Relaxed crystal structures

Ti3Co4Cu (R-3m), relaxed in r2SCAN:
{"group": "R-3m", "cell": {"a": 4.133, "c": 20.284}, "sites": [["Ti", "3a", 0, 0, 0], ["Ti", "6c", 0, 0, 0.243], ["Co", "6c", 0, 0, 0.121], ["Co", "6c", 0, 0, 0.3729], ["Cu", "3b", 0, 0, 0.5]]}

FeCo4Al (C2/m), relaxed in r2SCAN:
{"group": "C2/m", "cell": {"a": 8.949, "b": 2.862, "c": 5.634, "beta": 108.23}, "sites": [["Fe", "2a", 0, 0, 0], ["Co", "4i", 0.3307, 0, 0.1587], ["Co", "4i", 0.3286, 0, 0.6692], ["Al", "2c", 0, 0, 0.5]]}

FeCo4Al (P3m1), relaxed in r2SCAN:
{"group": "P3m1", "cell": {"a": 4.008, "c": 4.902}, "sites": [["Al", "1a", 0, 0, 0], ["Co", "1b", "1/3", "2/3", 0.1717], ["Fe", "1c", "2/3", "1/3", 0.3259], ["Co", "1a", 0, 0, 0.5007], ["Co", "1b", "1/3", "2/3", 0.6677], ["Co", "1c", "2/3", "1/3", 0.8243]]}

FeCo4Ni8 (C2/m), relaxed in r2SCAN:
{"group": "C2/m", "cell": {"a": 7.854, "b": 3.466, "c": 10.232, "beta": 94.63}, "sites": [["Fe", "2a", 0, 0, 0], ["Co", "4i", 0.1571, 0, 0.5377], ["Co", "4i", 0.3857, 0, 0.845], ["Ni", "4i", 0.0814, 0, 0.769], ["Ni", "4i", 0.2276, 0, 0.3086], ["Ni", "4i", 0.3061, 0, 0.078], ["Ni", "4i", 0.4635, 0, 0.6151]]}

Nb2Mn3Co (P63/mmc), relaxed in r2SCAN:
{"group": "P6_3/mmc", "cell": {"a": 4.965, "c": 7.871}, "sites": [["Nb", "4f", "1/3", "2/3", 0.0659], ["Mn", "6h", 0.8306, 0.6612, 0.25], ["Co", "2a", 0, 0, 0]]}

Hf3FeCo8 (R3m), relaxed in r2SCAN:
{"group": "R3m", "cell": {"a": 4.809, "c": 23.612}, "sites": [["Hf", "3a", 0, 0, 0], ["Hf", "3a", 0, 0, 0.1276], ["Hf", "3a", 0, 0, 0.5104], ["Fe", "3a", 0, 0, 0.6312], ["Co", "3a", 0, 0, 0.3164], ["Co", "3a", 0, 0, 0.8163], ["Co", "9b", 0.1672, 0.8328, 0.3991], ["Co", "9b", 0.1662, 0.8338, 0.9007]]}

Ti (P63/mmc), no spin, relaxed in r2SCAN:
{"group": "P6_3/mmc", "cell": {"a": 2.936, "c": 4.638}, "sites": [["Ti", "2c", "1/3", "2/3", 0.25]]}

Hf3FeCo8 (R-3m), relaxed in r2SCAN:
{"group": "R-3m", "cell": {"a": 4.848, "c": 23.287}, "sites": [["Hf", "3a", 0, 0, 0], ["Hf", "6c", 0, 0, 0.1398], ["Fe", "3b", 0, 0, 0.5], ["Co", "6c", 0, 0, 0.3332], ["Co", "18h", 0.5011, 0.4989, 0.0835]]}
